Relaxed structures: BeCu2GeSe4

In BeCu2GeSe4, every Ge atom was replaced by Si, Sn or Pb. Each began in the structure of BeCu2GeSe4, and the atoms and the lattice relaxed within its symmetry.

BeCu2SiSe4 (I-42m), relaxed in r2SCAN:
{"group": "I-42m", "cell": {"a": 5.312, "c": 11.176}, "sites": [["Be", "2a", 0, 0, 0], ["Cu", "4d", 0, 0.5, 0.25], ["Se", "8i", 0.247, 0.247, 0.8813], ["Si", "2b", 0, 0, 0.5]]}

BeCu2SiSe4 (I-42m), relaxed in PBEsol:
{"group": "I-42m", "cell": {"a": 5.293, "c": 11.05}, "sites": [["Be", "2a", 0, 0, 0], ["Cu", "4d", 0, 0.5, 0.25], ["Se", "8i", 0.2452, 0.2452, 0.8799], ["Si", "2b", 0, 0, 0.5]]}

BeCu2PbSe4 (I-42m), held on the lattice of BeCu2GeSe4, relaxed in r2SCAN:
{"group": "I-42m", "cell": {"a": 5.382, "c": 11.216}, "sites": [["Be", "2a", 0, 0, 0], ["Cu", "4d", 0, 0.5, 0.25], ["Pb", "2b", 0, 0, 0.5], ["Se", "8i", 0.2095, 0.2095, 0.8679]]}

BeCu2PbSe4 (I-42m), held on the lattice of BeCu2GeSe4, relaxed in PBEsol:
{"group": "I-42m", "cell": {"a": 5.366, "c": 11.085}, "sites": [["Be", "2a", 0, 0, 0], ["Cu", "4d", 0, 0.5, 0.25], ["Pb", "2b", 0, 0, 0.5], ["Se", "8i", 0.2073, 0.2073, 0.8665]]}
